Relaxed structures: P42/mnm RuIn3(100) on C2/c BiVO4(010)

1 cell of RuIn3(100) on 2 of BiVO4(010), with [010] along [100]; the film is strained by +3.2% and −0.6% in the plane and −1.2% along its normal. The learned potential PET-MAD placed the film on the substrate, for up to three pairs of terminations. DFT then relaxed up to 6 Å on each side of the interface, with the rest of the substrate held and the rest of the film rigid, and the same atoms of each slab alone.

The interface (16 Bi, 42 In, 64 O, 14 Ru and 16 V atoms), relaxed in r2SCAN+rVV10:
152
Lattice="-5.1087 5.1177 0 -5.112 -5.1177 0 0 0 61.44" pbc="T T F"
O -4.989 -1.79 6.91
O -7.814 1.825 6.881
O -2.704 1.825 6.881
O -4.987 3.327 6.91
V -3.837 -2.558 7.837
V -3.836 2.559 7.837
Bi -6.379 -0.02 7.868
Bi -1.269 -0.02 7.868
O -4.661 -3.889 8.723
O -8.112 -1.245 8.734
O -3.001 -1.245 8.734
O -4.659 1.229 8.723
O -5.63 -1.258 9.68
O -7.146 1.259 9.679
O -2.035 1.259 9.679
O -5.629 3.86 9.68
V -6.392 -2.56 10.579
Bi -8.941 0.001 10.583
Bi -3.83 0.001 10.583
V -6.391 2.558 10.579
O -5.154 -3.247 11.519
O -7.625 -1.872 11.524
O -2.515 -1.872 11.524
O -5.153 1.871 11.519
O -5.111 -0.724 12.611
O -7.665 0.723 12.611
O -2.555 0.723 12.611
O -5.109 4.394 12.611
Bi -3.834 -2.559 13.532
V -6.388 0 13.527
V -1.278 0 13.527
Bi -3.832 2.559 13.532
O -5.676 -3.847 14.448
O -7.101 -1.271 14.448
O -1.991 -1.271 14.448
O -5.675 1.271 14.448
O -4.546 -1.271 15.516
O -8.23 1.271 15.516
O -3.12 1.271 15.516
O -4.544 3.847 15.516
Bi -6.389 -2.559 16.433
V -8.943 0 16.438
V -3.833 0 16.438
Bi -6.387 2.559 16.433
O -5.112 -4.394 17.354
O -7.666 -0.724 17.354
O -2.556 -0.723 17.354
O -5.11 0.723 17.354
O -5.111 -1.835 18.393
O -7.665 1.835 18.393
O -2.555 1.835 18.393
O -5.109 3.282 18.393
V -3.834 -2.559 19.309
Bi -6.388 0 19.314
Bi -1.278 0 19.314
V -3.832 2.559 19.309
O -4.547 -3.829 20.231
O -8.231 -1.288 20.231
O -3.12 -1.288 20.231
O -4.545 1.288 20.231
O -5.676 -1.288 21.299
O -7.1 1.288 21.299
O -1.99 1.288 21.299
O -5.674 3.829 21.299
V -6.389 -2.559 22.22
Bi -8.943 0 22.215
Bi -3.833 0 22.215
V -6.387 2.559 22.22
O -5.112 -3.282 23.136
O -7.666 -1.835 23.136
O -2.555 -1.835 23.136
O -5.11 1.835 23.136
O -2.509 0.719 24.175
O -5.064 4.375 24.191
O -5.125 -0.679 24.292
O -7.644 0.705 24.261
Bi -3.852 -2.542 25.041
Bi -3.815 2.529 25.05
V -1.248 -0.019 25.077
V -6.407 0 25.223
O -2.029 -1.32 25.952
O -5.628 -3.884 26.071
O -7.107 -1.355 26.116
O -5.626 1.327 26.133
O -8.106 1.225 27.013
O -4.607 3.728 27.031
O -4.547 -1.331 27.222
O -3.016 1.224 27.241
Bi -6.451 2.632 27.749
Bi -6.34 -2.732 27.887
V -8.826 -0.125 27.86
V -4.005 0.062 28.125
O -7.619 -0.892 28.832
O -5.383 0.933 28.88
O -4.786 -4.549 28.956
O -3.165 -0.505 29.438
In -6.628 0.274 30.462
In -10.081 0.063 31.289
In -7.631 -2.568 31.392
Ru -2.494 -0.043 31.377
In -7.378 2.635 32.489
Ru -7.794 -0.204 32.662
In -4.783 0.183 32.761
In -1.748 0.622 33.774
In -4.429 3.207 33.834
In -6.521 -1.373 34.802
In -8.905 1.126 34.787
Ru -6.14 1.425 34.796
Ru -6.109 -3.672 36.144
In -1.398 -1.378 36.139
In -3.858 1.009 36.148
In -4.378 -1.94 37.207
In -6.937 0.627 37.205
In -4.918 -4.893 38.266
In -7.362 -2.489 38.259
Ru -2.65 -0.197 38.265
Ru -7.762 -0.197 39.609
In -4.912 0.226 39.609
In -7.353 2.631 39.612
In -1.832 0.626 40.67
In -4.374 3.182 40.671
In -6.506 -1.377 41.732
In -8.96 1.02 41.729
Ru -6.108 1.445 41.727
Ru -6.109 -3.672 43.071
In -1.398 -1.378 43.066
In -3.858 1.009 43.075
In -4.378 -1.94 44.134
In -6.937 0.627 44.132
In -4.918 -4.893 45.192
In -7.362 -2.489 45.186
Ru -2.65 -0.197 45.192
Ru -7.762 -0.197 46.536
In -4.912 0.226 46.535
In -7.353 2.631 46.538
In -1.832 0.626 47.596
In -4.374 3.182 47.598
In -6.506 -1.377 48.658
In -8.96 1.02 48.656
Ru -6.108 1.445 48.654
Ru -6.13 -3.682 49.978
In -3.838 1.076 50.007
In -6.48 3.731 50.001
In -6.929 0.638 50.999
In -4.405 -1.965 51.052
Ru -2.666 -0.222 52.055
In -5.015 -4.892 52.305
In -7.335 -2.562 52.299
Ru -7.638 -0.079 53.312
In -4.927 0.16 53.442
In -7.392 2.639 53.45
In -4.189 3.371 54.538

The strained slab of P42/mnm RuIn3(100) alone (42 In and 14 Ru atoms), relaxed in r2SCAN+rVV10:
56
Lattice="-5.1087 5.1177 0 -5.112 -5.1177 0 0 0 38.4" pbc="T T F"
In -6.719 0.797 7.18
In -7.506 -2.562 8.185
In -10.056 -0.011 8.193
Ru -2.441 -0.052 8.35
Ru -7.723 -0.23 9.465
In -4.843 0.106 9.476
In -7.39 2.666 9.484
In -4.37 3.12 10.638
In -1.77 0.632 10.662
In -6.477 -1.402 11.633
In -8.896 1.021 11.627
Ru -6.125 1.379 11.627
Ru -6.091 -3.717 12.988
In -3.84 0.965 12.992
In -6.488 3.696 12.983
In -6.919 0.583 14.049
In -4.36 -1.984 14.051
In -7.344 -2.533 15.103
Ru -2.632 -0.241 15.109
In -10.009 0.18 15.11
Ru -7.744 -0.241 16.453
In -4.894 0.182 16.453
In -7.334 2.586 16.456
In -1.813 0.582 17.514
In -4.355 3.138 17.515
In -6.488 -1.422 18.576
In -8.941 0.975 18.573
Ru -6.09 1.401 18.571
Ru -6.091 -3.717 19.915
In -3.84 0.965 19.919
In -6.488 3.696 19.91
In -4.36 -1.984 20.978
In -6.919 0.583 20.976
In -7.344 -2.533 22.03
Ru -2.632 -0.241 22.036
In -10.009 0.18 22.037
Ru -7.744 -0.241 23.38
In -4.894 0.182 23.38
In -7.334 2.586 23.382
In -1.813 0.582 24.44
In -4.355 3.138 24.442
In -6.488 -1.422 25.502
In -8.941 0.975 25.5
Ru -6.09 1.401 25.497
Ru -6.112 -3.727 26.822
In -6.462 3.687 26.845
In -3.819 1.031 26.851
In -6.911 0.594 27.843
In -4.387 -2.009 27.896
Ru -2.647 -0.266 28.899
In -4.997 -4.936 29.149
In -7.316 -2.606 29.143
Ru -7.619 -0.123 30.156
In -4.908 0.116 30.286
In -7.373 2.594 30.294
In -4.17 3.327 31.382

The interface (16 Bi, 42 In, 64 O, 14 Ru and 16 V atoms), relaxed in r2SCAN+rVV10:
152
Lattice="-5.1087 5.1177 0 -5.112 -5.1177 0 0 0 61.44" pbc="T T F"
O -4.595 -1.139 6.899
O -8.204 1.145 6.894
O -3.094 1.145 6.894
O -4.593 3.979 6.899
V -8.945 0.001 7.836
V -3.835 0.001 7.836
Bi -6.381 -2.555 7.87
Bi -6.38 2.562 7.87
O -5.147 -4.286 8.742
O -7.616 -0.827 8.722
O -2.506 -0.827 8.722
O -5.145 0.831 8.742
O -5.132 -1.796 9.675
O -7.636 1.801 9.681
O -2.525 1.801 9.681
O -5.131 3.321 9.675
V -3.833 -2.56 10.577
Bi -6.386 -0.001 10.579
Bi -1.275 -0.001 10.579
V -3.831 2.557 10.577
O -4.519 -3.791 11.523
O -8.263 -1.323 11.517
O -3.153 -1.323 11.517
O -4.517 1.327 11.523
O -5.676 -1.288 12.625
O -7.1 1.288 12.625
O -1.99 1.288 12.625
O -5.674 3.829 12.625
V -6.389 -2.559 13.547
Bi -8.943 0 13.542
Bi -3.833 0 13.542
V -6.387 2.559 13.547
O -5.112 -3.282 14.463
O -7.666 -1.835 14.463
O -2.555 -1.835 14.463
O -5.11 1.835 14.463
O -5.111 -0.724 15.501
O -7.665 0.723 15.501
O -2.555 0.723 15.501
O -5.109 4.394 15.501
Bi -3.834 -2.559 16.422
V -6.388 0 16.417
V -1.278 0 16.417
Bi -3.832 2.559 16.422
O -5.676 -3.847 17.339
O -7.101 -1.271 17.339
O -1.991 -1.271 17.339
O -5.675 1.271 17.339
O -4.546 -1.271 18.407
O -8.23 1.271 18.407
O -3.12 1.271 18.407
O -4.544 3.847 18.407
Bi -6.389 -2.559 19.324
V -8.943 0 19.329
V -3.833 0 19.329
Bi -6.387 2.559 19.324
O -5.112 -4.394 20.245
O -7.666 -0.724 20.245
O -2.556 -0.723 20.245
O -5.11 0.723 20.245
O -5.111 -1.835 21.284
O -7.665 1.835 21.284
O -2.555 1.835 21.284
O -5.109 3.282 21.284
V -3.834 -2.559 22.2
Bi -6.388 0 22.205
Bi -1.278 0 22.205
V -3.832 2.559 22.2
O -4.547 -3.829 23.121
O -8.231 -1.288 23.121
O -3.12 -1.288 23.121
O -4.545 1.288 23.121
O -5.676 -1.329 24.177
O -2.016 1.237 24.193
O -7.064 1.297 24.293
O -5.688 3.813 24.263
Bi -8.926 0.02 25.042
Bi -3.863 -0.014 25.049
V -6.41 -2.587 25.078
V -6.39 2.579 25.224
O -7.712 -1.802 25.952
O -5.155 -3.322 26.072
O -2.637 -1.832 26.113
O -5.062 1.795 26.133
O -2.665 0.78 27.02
O -5.159 4.28 27.008
O -5.165 -0.812 27.232
O -7.721 0.721 27.204
Bi -3.76 2.623 27.747
Bi -4.007 -2.6 27.88
V -1.401 -0.111 27.852
V -6.33 0.179 28.113
O -2.168 -1.313 28.828
O -5.819 -4.154 28.944
O -5.468 1.558 28.873
O -6.901 -0.661 29.423
In -6.122 2.803 30.459
In -1.21 1.158 31.274
Ru -6.436 -1.325 31.365
In -3.845 -1.286 31.386
In -3.764 3.571 32.474
Ru -1.481 -1.126 32.651
In -6.21 0.959 32.756
In -5.779 -2.079 33.762
In -3.178 0.629 33.823
In -2.65 -2.407 34.784
In -0.156 -0.017 34.781
Ru -4.974 2.325 34.785
Ru -4.94 -2.813 36.132
In -7.801 -2.376 36.136
In -5.339 0.01 36.127
In -8.319 0.572 37.195
In -5.768 3.124 37.193
In -6.194 -3.996 38.247
In -3.749 -1.592 38.254
Ru -6.592 -1.17 38.253
Ru -1.483 -1.17 39.597
In -6.185 1.12 39.6
In -3.742 3.524 39.597
In -5.774 -1.994 40.658
In -3.206 0.568 40.66
In -2.682 -2.387 41.717
In -0.227 0.01 41.72
Ru -4.939 2.305 41.715
Ru -4.94 -2.813 43.059
In -7.801 -2.376 43.063
In -5.339 0.01 43.054
In -8.319 0.572 44.122
In -5.768 3.124 44.12
In -6.194 -3.996 45.174
In -3.749 -1.592 45.181
Ru -6.592 -1.17 45.18
Ru -1.483 -1.17 46.524
In -6.185 1.12 46.526
In -3.742 3.524 46.523
In -5.774 -1.994 47.584
In -3.206 0.568 47.586
In -2.682 -2.387 48.644
In -0.227 0.01 48.647
Ru -4.939 2.305 48.642
Ru -4.961 -2.803 49.967
In -7.781 -2.443 49.995
In -5.313 0.02 49.989
In -8.347 0.598 51.04
In -5.76 3.112 50.987
Ru -6.608 -1.145 52.043
In -6.167 -3.923 52.287
In -3.846 -1.593 52.293
Ru -1.359 -1.288 53.3
In -6.223 1.112 53.438
In -3.757 3.591 53.43
In -3.021 0.38 54.526
